Relaxed surfaces of MnNiMg2O4 (P4/mmm)

Miller indices refer to the conventional cell with roughly a = 4.3 Å, c = 4.3 Å. A slab's termination, or an adsorbate's site, needn't be the most stable one. Unless it was free, the lattice is the bulk crystal's, which may come from another functional.

A (001) slab (8 Mg, 4 Mn, 4 Ni and 16 O atoms), relaxed in r2SCAN+U with the first 8 atoms held:
32
Lattice="6.0335 0 0 0 6.0403 0 0 0 20.7156" pbc="T T F"
Mn 0 0 5.836
Mn 3.017 3.02 5.836
O 1.508 1.51 5.944
O 4.525 1.51 5.945
O 1.509 4.53 5.945
O 4.525 4.53 5.944
Ni 3.017 0 5.991
Ni 0 3.02 5.991
O 0 0 8.019
Mg 1.508 1.51 8.029
Mg 4.525 1.51 8.029
O 3.017 3.02 8.019
Mg 1.508 4.53 8.029
Mg 4.525 4.53 8.029
O 3.017 0 8.051
O 0 3.02 8.051
O 1.508 1.51 10.146
O 4.525 1.51 10.146
O 1.508 4.53 10.146
O 4.525 4.53 10.146
Mn 0 0 10.16
Ni 3.017 0 10.161
Ni 0 3.02 10.161
Mn 3.017 3.02 10.16
O 3.017 0 12.245
Mg 1.509 1.51 12.227
Mg 4.525 1.51 12.227
O 0 3.02 12.245
Mg 1.509 4.53 12.227
Mg 4.525 4.53 12.227
O 0.001 0 12.368
O 3.017 3.02 12.368

A (001) slab with OH added as an adsorbate (1 H, 8 Mg, 4 Mn, 4 Ni and 17 O atoms, net moment 1 μB), relaxed in r2SCAN+U with the first 8 atoms held:
34
Lattice="6.0335 0 0 0 6.0403 0 0 0 20.7156" pbc="T T F"
O 0.001 0 5.836
O 3.017 3.02 5.836
O 3.017 0 5.963
Mg 1.509 1.51 5.975
Mg 4.525 1.51 5.975
O 0 3.02 5.963
Mg 1.509 4.53 5.975
Mg 4.525 4.53 5.975
Ni 3.018 -0.001 8.044
Ni 0 3.02 8.045
Mn -0.001 6.039 8.034
O 1.513 1.515 8.057
O 4.52 1.516 8.052
Mn 3.018 3.02 8.056
O 1.514 4.525 8.053
O 4.521 4.525 8.058
O 3.018 6.039 10.148
O 6.032 6.039 10.115
Mg 1.515 1.516 10.168
Mg 4.522 1.515 10.163
O 6.032 3.022 10.152
Mg 1.513 4.527 10.163
Mg 4.519 4.524 10.178
O 3.018 3.02 10.277
Ni 3.013 0.002 12.215
O 1.38 1.378 12.222
O 4.665 1.376 12.198
Ni 0.007 3.022 12.22
O 1.371 4.667 12.199
O 4.654 4.663 12.249
Mn 0.002 0.002 12.297
Mn 3.012 3.01 12.644
O 2.854 2.866 14.506
H 3.377 3.369 15.132

A (001) slab with OH added as an adsorbate (1 H, 8 Mg, 4 Mn, 4 Ni and 17 O atoms, net moment 1 μB), relaxed in r2SCAN+U with the first 8 atoms held:
34
Lattice="6.0335 0 0 0 6.0403 0 0 0 20.7156" pbc="T T F"
O 0.001 0 5.836
O 3.017 3.02 5.836
O 3.017 0 5.963
Mg 1.509 1.51 5.975
Mg 4.525 1.51 5.975
O 0 3.02 5.963
Mg 1.509 4.53 5.975
Mg 4.525 4.53 5.975
Ni 3.018 0 8.044
Ni 0 3.021 8.044
Mn 3.017 3.021 8.046
Mn 6.032 6.039 8.04
O 1.516 1.518 8.057
O 4.518 1.518 8.056
O 1.516 4.523 8.056
O 4.517 4.522 8.058
O -0.001 3.023 10.13
O 3.019 6.04 10.13
Mg 1.496 1.499 10.169
Mg 4.527 1.51 10.166
Mg 1.508 4.533 10.167
Mg 4.536 4.541 10.183
O 6.031 6.038 10.159
O 3.018 3.021 10.296
Ni 3.014 0.011 12.2
O 1.46 1.465 12.2
O 4.476 1.562 12.198
Ni 0.01 3.017 12.201
O 1.566 4.485 12.199
O 4.571 4.574 12.236
Mn 0.003 0.003 12.375
Mn 3.013 3.016 12.385
O 2.957 2.959 14.191
H 3.57 3.594 14.579

A (001) slab with O added as an adsorbate (8 Mg, 4 Mn, 4 Ni and 17 O atoms, net moment 2 μB), relaxed in r2SCAN+U with the first 8 atoms held:
33
Lattice="6.0335 0 0 0 6.0403 0 0 0 20.7156" pbc="T T F"
O 0.001 0 5.836
O 3.017 3.02 5.836
O 3.017 0 5.963
Mg 1.509 1.51 5.975
Mg 4.525 1.51 5.975
O 0 3.02 5.963
Mg 1.509 4.53 5.975
Mg 4.525 4.53 5.975
Ni 3.017 0 8.044
Ni 0 3.02 8.044
Mn 3.017 3.02 8.039
Mn 0 0 8.053
O 1.506 1.508 8.056
O 4.528 1.507 8.054
O 1.506 4.533 8.054
O 4.527 4.532 8.056
O 3.017 0 10.145
O 0.001 3.02 10.146
O 0.001 0.001 10.227
Mg 1.524 1.525 10.167
Mg 4.509 1.527 10.165
O 3.017 3.02 10.19
Mg 1.525 4.514 10.165
Mg 4.509 4.515 10.166
Ni 3.02 0 12.227
O 1.58 1.579 12.214
O 4.466 1.57 12.21
Ni 0 3.022 12.228
O 1.572 4.472 12.21
O 4.461 4.468 12.212
Mn 6.028 6.036 12.365
Mn 3.012 3.018 12.463
O 3.022 3.023 14.093

A (001) slab with O added as an adsorbate (8 Mg, 4 Mn, 4 Ni and 17 O atoms), relaxed in r2SCAN+U with the first 8 atoms held:
33
Lattice="6.0335 0 0 0 6.0403 0 0 0 20.7156" pbc="T T F"
O 0.001 0 5.836
O 3.017 3.02 5.836
O 3.017 0 5.963
Mg 1.509 1.51 5.975
Mg 4.525 1.51 5.975
O 0 3.02 5.963
Mg 1.509 4.53 5.975
Mg 4.525 4.53 5.975
Mn 0 0 8.032
Ni 3.017 0 8.045
Ni 0 3.02 8.045
O 1.513 1.515 8.056
O 4.52 1.517 8.054
Mn 3.017 3.02 8.054
O 1.515 4.524 8.054
O 4.521 4.526 8.056
O 0.001 0 10.123
O 3.019 0.001 10.149
Mg 1.509 1.51 10.165
Mg 4.524 1.512 10.167
O 0.001 3.022 10.153
Mg 1.512 4.529 10.167
Mg 4.525 4.531 10.166
O 3.018 3.021 10.278
O 1.379 1.381 12.207
O 4.64 1.397 12.214
Ni 6.029 3.022 12.246
O 1.399 4.644 12.213
O 4.66 4.663 12.21
Ni 3.019 6.038 12.249
Mn 0 0 12.304
Mn 3.005 3.019 12.525
O 3.005 3.017 14.156

A (001) slab with O added as an adsorbate (8 Mg, 4 Mn, 4 Ni and 17 O atoms, net moment 2 μB), relaxed in r2SCAN+U with the first 8 atoms held:
33
Lattice="6.0335 0 0 0 6.0403 0 0 0 20.7156" pbc="T T F"
O 0.001 0 5.836
O 3.017 3.02 5.836
O 3.017 0 5.963
Mg 1.509 1.51 5.975
Mg 4.525 1.51 5.975
O 0 3.02 5.963
Mg 1.509 4.53 5.975
Mg 4.525 4.53 5.975
O 1.509 1.511 8.049
Mn 3.017 3.021 8.045
Ni 6.032 3.021 8.043
Ni 3.017 6.039 8.042
Mn 0 0 8.05
O 4.524 1.51 8.056
O 1.509 4.529 8.055
O 4.526 4.531 8.058
Mg 1.516 1.517 10.147
O 6.03 3.022 10.143
O 3.019 6.036 10.141
O 0.022 0.022 10.197
Mg 4.508 1.525 10.171
O 3.009 3.013 10.221
Mg 1.523 4.513 10.171
Mg 4.516 4.522 10.17
O 1.563 1.545 12.209
O 4.453 1.569 12.221
Ni 5.956 3.064 12.212
O 1.569 4.452 12.222
O 4.581 4.587 12.195
Ni 3.05 5.973 12.209
Mn -0.001 0.01 12.361
Mn 2.889 2.899 12.521
O 3.084 3.091 14.101

A (001) slab with O2H added as an adsorbate (1 H, 8 Mg, 4 Mn, 4 Ni and 18 O atoms, net moment 1 μB), relaxed in r2SCAN+U with the first 8 atoms held:
35
Lattice="6.0335 0 0 0 6.0403 0 0 0 20.7156" pbc="T T F"
O 0.001 0 5.836
O 3.017 3.02 5.836
O 3.017 0 5.963
Mg 1.509 1.51 5.975
Mg 4.525 1.51 5.975
O 0 3.02 5.963
Mg 1.509 4.53 5.975
Mg 4.525 4.53 5.975
Ni 0.003 3.02 8.049
Mn 3.012 3.022 8.046
Mn 0.009 6.039 8.037
Ni 3.01 6.04 8.045
O 1.514 1.519 8.059
O 4.517 1.518 8.054
O 1.515 4.519 8.056
O 4.52 4.525 8.057
O 3.004 0 10.121
Mg 4.548 1.492 10.144
O 0.005 3.019 10.149
Mg 1.508 1.522 10.191
Mg 1.485 4.533 10.196
Mg 4.529 4.534 10.153
O 0.017 6.035 10.155
O 3.009 3.025 10.292
O 4.601 1.385 12.131
Ni 3.017 0.013 12.189
O 4.388 4.477 12.177
O 1.634 1.608 12.269
Ni 5.963 2.999 12.301
O 1.42 4.589 12.251
Mn 0.023 0.01 12.374
Mn 3.075 3.03 12.367
O 3.541 2.865 14.184
O 4.995 2.92 14.322
H 5.094 3.773 14.768

A (001) slab with O2H added as an adsorbate (1 H, 8 Mg, 4 Mn, 4 Ni and 18 O atoms, net moment 1 μB), relaxed in r2SCAN+U with the first 8 atoms held:
35
Lattice="6.0335 0 0 0 6.0403 0 0 0 20.7156" pbc="T T F"
O 0.001 0 5.836
O 3.017 3.02 5.836
O 3.017 0 5.963
Mg 1.509 1.51 5.975
Mg 4.525 1.51 5.975
O 0 3.02 5.963
Mg 1.509 4.53 5.975
Mg 4.525 4.53 5.975
Ni 0.005 3.021 8.05
Mn 3.013 3.022 8.044
Mn 0.011 6.039 8.041
Ni 3.012 6.037 8.046
O 1.515 1.518 8.06
O 4.52 1.517 8.053
O 1.516 4.519 8.058
O 4.523 4.525 8.06
Mg 4.529 1.513 10.136
O 3.009 6.034 10.125
O 0.021 0.004 10.165
Mg 1.496 1.508 10.196
O 0.012 3.022 10.155
Mg 1.514 4.513 10.196
Mg 4.551 4.545 10.165
O 3.017 3.019 10.28
O 4.397 1.564 12.133
O 4.606 4.651 12.182
Ni 3.024 6.027 12.196
O 1.452 1.444 12.262
Ni 5.976 3.016 12.313
O 1.637 4.412 12.269
Mn 0.018 0.017 12.351
Mn 3.085 3 12.366
O 3.545 3.04 14.194
O 5.003 2.961 14.326
H 5.17 3.79 14.797

A (001) slab with O2H added as an adsorbate (1 H, 8 Mg, 4 Mn, 4 Ni and 18 O atoms, net moment 1 μB), relaxed in r2SCAN+U with the first 8 atoms held:
35
Lattice="6.0335 0 0 0 6.0403 0 0 0 20.7156" pbc="T T F"
O 0.001 0 5.836
O 3.017 3.02 5.836
O 3.017 0 5.963
Mg 1.509 1.51 5.975
Mg 4.525 1.51 5.975
O 0 3.02 5.963
Mg 1.509 4.53 5.975
Mg 4.525 4.53 5.975
Mn 0.006 0 8.031
Ni 0.002 3.021 8.049
Ni 3.012 6.039 8.045
O 1.514 1.519 8.054
O 4.519 1.516 8.053
Mn 3.014 3.021 8.053
O 1.514 4.52 8.055
O 4.52 4.525 8.054
Mg 4.526 1.516 10.149
O 0.022 6.037 10.114
O 3.006 6.038 10.132
Mg 1.505 1.523 10.179
O 0.004 3.021 10.165
Mg 1.502 4.517 10.184
Mg 4.526 4.525 10.155
O 3.015 3.021 10.288
Ni 3.032 0.006 12.195
O 4.647 1.333 12.152
O 4.642 4.714 12.177
Mn 0.006 0.005 12.279
O 1.411 1.386 12.257
Ni 5.903 3.016 12.325
O 1.403 4.644 12.269
Mn 2.939 3.021 12.584
O 5.288 2.904 14.284
O 3.813 2.978 14.357
H 5.518 3.663 14.836

A (001) slab with OH added as an adsorbate (1 H, 8 Mg, 4 Mn, 4 Ni and 17 O atoms, net moment 1 μB), relaxed in r2SCAN+U with the first 8 atoms held:
34
Lattice="6.0335 0 0 0 6.0403 0 0 0 20.7156" pbc="T T F"
O 0.001 0 5.836
O 3.017 3.02 5.836
O 3.017 0 5.963
Mg 1.509 1.51 5.975
Mg 4.525 1.51 5.975
O 0 3.02 5.963
Mg 1.509 4.53 5.975
Mg 4.525 4.53 5.975
Mn 3.017 3.034 8.034
Ni 3.015 6.03 8.045
O 1.505 1.504 8.055
O 4.531 1.501 8.05
Ni 0.001 3.023 8.05
O 1.495 4.538 8.054
O 4.536 4.538 8.056
Mn 0.003 6.035 8.053
Mg 1.5 1.516 10.147
Mg 4.532 1.515 10.13
O 3.018 3.059 10.119
O 3.014 6.022 10.127
O 0.001 3.019 10.159
Mg 1.483 4.518 10.199
Mg 4.553 4.52 10.195
O 0.001 6.038 10.298
O 4.317 1.61 12.115
Ni 3.011 0.008 12.171
O 1.727 1.628 12.153
Mn 3.026 3.03 12.279
O 1.621 4.434 12.303
O 4.423 4.436 12.304
Ni 6.018 2.758 12.424
Mn 6.01 5.972 12.617
O 5.938 1.458 14.037
H 0.687 1.523 14.593

A (001) slab with O added as an adsorbate (8 Mg, 4 Mn, 4 Ni and 17 O atoms, net moment 2 μB), relaxed in r2SCAN+U with the first 8 atoms held:
33
Lattice="6.0335 0 0 0 6.0403 0 0 0 20.7156" pbc="T T F"
O 0.001 0 5.836
O 3.017 3.02 5.836
O 3.017 0 5.963
Mg 1.509 1.51 5.975
Mg 4.525 1.51 5.975
O 0 3.02 5.963
Mg 1.509 4.53 5.975
Mg 4.525 4.53 5.975
Mn 0.014 0.001 8.033
Ni 3.01 0 8.045
Ni 0.006 3.019 8.049
O 1.518 1.518 8.056
O 4.519 1.514 8.053
Mn 3.015 3.021 8.052
O 1.518 4.517 8.055
O 4.523 4.529 8.055
O 3.004 0 10.128
Mg 4.537 1.516 10.141
Mg 4.537 4.524 10.145
O 0.034 6.039 10.123
Mg 1.505 1.534 10.196
O 0.005 3.019 10.15
Mg 1.502 4.508 10.191
O 3.021 3.02 10.294
O 4.629 1.291 12.148
Ni 3.014 0.002 12.181
O 4.624 4.748 12.161
Mn 0.013 0.001 12.288
O 1.417 1.399 12.298
O 1.42 4.637 12.286
Ni 5.811 3.008 12.408
Mn 2.97 3.046 12.587
O 4.603 3.018 13.944

A (001) slab with O added as an adsorbate (8 Mg, 4 Mn, 4 Ni and 17 O atoms, net moment 2 μB), relaxed in r2SCAN+U with the first 8 atoms held:
33
Lattice="6.0335 0 0 0 6.0403 0 0 0 20.7156" pbc="T T F"
O 0.001 0 5.836
O 3.017 3.02 5.836
O 3.017 0 5.963
Mg 1.509 1.51 5.975
Mg 4.525 1.51 5.975
O 0 3.02 5.963
Mg 1.509 4.53 5.975
Mg 4.525 4.53 5.975
Mn 0.012 0 8.034
Ni 3.007 0 8.044
Ni 0.003 3.02 8.049
O 1.515 1.519 8.057
O 4.517 1.514 8.054
Mn 3.012 3.021 8.052
O 1.514 4.519 8.056
O 4.519 4.528 8.055
O 2.994 0 10.128
Mg 4.531 1.514 10.14
Mg 4.529 4.527 10.143
O 0.02 6.038 10.128
Mg 1.501 1.534 10.198
O 0.008 3.02 10.155
Mg 1.498 4.507 10.195
O 3.024 3.023 10.296
Ni 2.983 0.007 12.182
O 4.596 1.3 12.152
O 4.587 4.741 12.166
Mn 6.025 0 12.294
O 1.388 1.386 12.293
O 1.392 4.631 12.285
Ni 5.905 3.007 12.392
Mn 3.128 3.061 12.587
O 4.755 3.005 13.965

A (001) slab with O added as an adsorbate (8 Mg, 4 Mn, 4 Ni and 17 O atoms, net moment 2 μB), relaxed in r2SCAN+U with the first 8 atoms held:
33
Lattice="6.0335 0 0 0 6.0403 0 0 0 20.7156" pbc="T T F"
O 0.001 0 5.836
O 3.017 3.02 5.836
O 3.017 0 5.963
Mg 1.509 1.51 5.975
Mg 4.525 1.51 5.975
O 0 3.02 5.963
Mg 1.509 4.53 5.975
Mg 4.525 4.53 5.975
Ni 3.025 0 8.044
Mn 6.022 0 8.032
Ni 6.03 3.02 8.049
O 1.514 1.513 8.053
O 4.518 1.52 8.055
Mn 3.021 3.02 8.052
O 1.514 4.527 8.053
O 4.518 4.521 8.055
O 3.032 0 10.126
O 6.002 0 10.123
Mg 1.501 1.515 10.141
Mg 1.501 4.525 10.141
Mg 4.534 1.533 10.191
O 6.029 3.02 10.153
Mg 4.534 4.507 10.191
O 3.012 3.02 10.293
Ni 3.024 0 12.178
O 1.409 1.292 12.152
O 1.41 4.749 12.152
Mn 6.022 0 12.288
O 4.615 1.403 12.289
O 4.615 4.638 12.289
Ni 0.215 3.02 12.399
Mn 3.053 3.02 12.588
O 1.413 3.028 13.942

A (001) slab with O added as an adsorbate (8 Mg, 4 Mn, 4 Ni and 17 O atoms, net moment 0.9 μB), relaxed in r2SCAN+U with the first 8 atoms held:
33
Lattice="6.0335 0 0 0 6.0403 0 0 0 20.7156" pbc="T T F"
O 0.001 0 5.836
O 3.017 3.02 5.836
O 3.017 0 5.963
Mg 1.509 1.51 5.975
Mg 4.525 1.51 5.975
O 0 3.02 5.963
Mg 1.509 4.53 5.975
Mg 4.525 4.53 5.975
Mn 0.003 0 8.039
O 1.502 1.488 8.024
O 4.461 1.555 8.023
Mn 3.018 3.02 8.038
Ni 6.032 3.02 8.034
O 1.571 4.483 8.027
O 4.531 4.555 8.02
Ni 3.016 0 8.05
O 3.025 3.021 10.041
O 6.027 3.02 10.038
O 3.019 0 10.128
O 6.023 0 10.116
Mg 1.492 1.549 10.177
Mg 4.535 1.546 10.176
Mg 1.498 4.483 10.187
Mg 4.541 4.503 10.166
Ni 3.007 0.001 12.214
O 1.421 1.302 12.222
O 1.421 4.739 12.225
Mn 0.009 0.001 12.292
O 4.606 1.28 12.26
O 4.606 4.762 12.259
Ni 1.545 3.019 13.043
Mn 4.46 3.023 13.009
O 3.031 3.024 14.098

A (001) slab with O added as an adsorbate (8 Mg, 4 Mn, 4 Ni and 17 O atoms), relaxed in r2SCAN+U with the first 8 atoms held:
33
Lattice="6.0335 0 0 0 6.0403 0 0 0 20.7156" pbc="T T F"
O 0.001 0 5.836
O 3.017 3.02 5.836
O 3.017 0 5.963
Mg 1.509 1.51 5.975
Mg 4.525 1.51 5.975
O 0 3.02 5.963
Mg 1.509 4.53 5.975
Mg 4.525 4.53 5.975
Mn 0 0 8.031
Ni 3.017 0 8.043
Ni 0 3.02 8.049
O 1.512 1.519 8.054
O 4.522 1.518 8.054
Mn 3.017 3.02 8.05
O 1.512 4.522 8.054
O 4.522 4.522 8.054
O 0 0 10.136
O 3.017 0 10.11
Mg 1.493 1.515 10.165
Mg 4.537 1.511 10.17
O 0 3.02 10.162
Mg 1.497 4.53 10.17
Mg 4.54 4.526 10.165
O 3.017 3.02 10.274
Ni 3.017 0 12.183
O 4.562 1.328 12.222
O 1.425 1.383 12.218
O 1.472 4.712 12.222
O 4.609 4.658 12.218
Mn 0 0 12.315
Ni 0 3.02 12.363
Mn 3.016 3.02 12.445
O 0.001 3.02 14.157

A (001) slab with O2H added as an adsorbate (1 H, 8 Mg, 4 Mn, 4 Ni and 18 O atoms, net moment 0.4 μB), relaxed in r2SCAN+U with the first 8 atoms held:
35
Lattice="6.0335 0 0 0 6.0403 0 0 0 20.7156" pbc="T T F"
O 0.001 0 5.836
O 3.017 3.02 5.836
O 3.017 0 5.963
Mg 1.509 1.51 5.975
Mg 4.525 1.51 5.975
O 0 3.02 5.963
Mg 1.509 4.53 5.975
Mg 4.525 4.53 5.975
O 1.499 1.501 8.035
O 4.503 1.533 8.031
Mn 3.021 3.021 8.031
Ni 6.03 3.021 8.047
O 1.531 4.509 8.031
O 4.534 4.537 8.035
Ni 3.022 6.039 8.042
Mn 6.026 6.039 8.054
Mg 1.508 1.523 10.146
O 3.018 3.022 10.067
O 6.027 3.022 10.127
O 3.03 6.037 10.096
Mg 4.524 1.536 10.186
Mg 1.509 4.512 10.156
Mg 4.526 4.509 10.191
O 6.022 6.04 10.178
Ni 3.024 0 12.167
O 1.614 1.506 12.153
O 4.444 1.551 12.246
O 1.588 4.532 12.173
O 4.415 4.48 12.266
Mn 0.018 0.017 12.4
Ni 0.067 3.023 12.392
Mn 2.993 3.01 12.47
O 0.404 2.941 14.287
O 1.872 2.907 14.464
H 1.986 3.639 15.083

A (001) slab with O2H added as an adsorbate (1 H, 8 Mg, 4 Mn, 4 Ni and 18 O atoms, net moment 1 μB), relaxed in r2SCAN+U with the first 8 atoms held:
35
Lattice="6.0335 0 0 0 6.0403 0 0 0 20.7156" pbc="T T F"
O 0.001 0 5.836
O 3.017 3.02 5.836
O 3.017 0 5.963
Mg 1.509 1.51 5.975
Mg 4.525 1.51 5.975
O 0 3.02 5.963
Mg 1.509 4.53 5.975
Mg 4.525 4.53 5.975
Ni 6.032 3.022 8.05
Ni 3.021 6.039 8.044
Mn 6.029 6.039 8.035
O 1.512 1.512 8.056
O 4.522 1.517 8.055
Mn 3.02 3.021 8.055
O 1.512 4.526 8.055
O 4.522 4.525 8.057
O 6.019 0.001 10.132
O 3.028 6.038 10.122
Mg 1.498 1.515 10.157
Mg 4.542 1.522 10.18
O 6.03 3.023 10.156
Mg 1.496 4.525 10.165
Mg 4.537 4.519 10.19
O 3.018 3.02 10.293
O 1.436 1.337 12.18
O 1.414 4.705 12.188
Ni 3.019 6.035 12.176
Mn 0.004 0.008 12.318
O 4.616 1.393 12.255
O 4.612 4.671 12.272
Ni 0.085 3.032 12.392
Mn 3.022 2.973 12.506
O 0.461 2.969 14.274
O 1.942 2.965 14.39
H 2.065 3.713 14.987

A (001) slab with O2H added as an adsorbate (1 H, 8 Mg, 4 Mn, 4 Ni and 18 O atoms, net moment 1 μB), relaxed in r2SCAN+U with the first 8 atoms held:
35
Lattice="6.0335 0 0 0 6.0403 0 0 0 20.7156" pbc="T T F"
O 0.001 0 5.836
O 3.017 3.02 5.836
O 3.017 0 5.963
Mg 1.509 1.51 5.975
Mg 4.525 1.51 5.975
O 0 3.02 5.963
Mg 1.509 4.53 5.975
Mg 4.525 4.53 5.975
Ni 6.032 3.021 8.049
Ni 3.022 6.04 8.043
Mn 6.028 6.04 8.032
O 1.515 1.516 8.053
O 4.52 1.518 8.054
Mn 3.02 3.021 8.051
O 1.514 4.525 8.054
O 4.519 4.522 8.055
O 6.016 -0.001 10.129
Mg 1.498 1.515 10.15
O 3.027 6.038 10.119
Mg 4.54 1.522 10.177
O 6.031 3.022 10.155
Mg 1.498 4.526 10.157
Mg 4.539 4.518 10.182
O 3.018 3.021 10.286
Ni 3.016 0 12.173
O 1.427 1.338 12.169
O 1.418 4.708 12.186
Mn 0.005 0.005 12.307
O 4.606 1.386 12.256
O 4.607 4.655 12.266
Ni 0.104 3.023 12.388
Mn 3.057 2.999 12.51
O 0.482 2.965 14.277
O 1.962 2.928 14.382
H 2.098 3.632 15.028
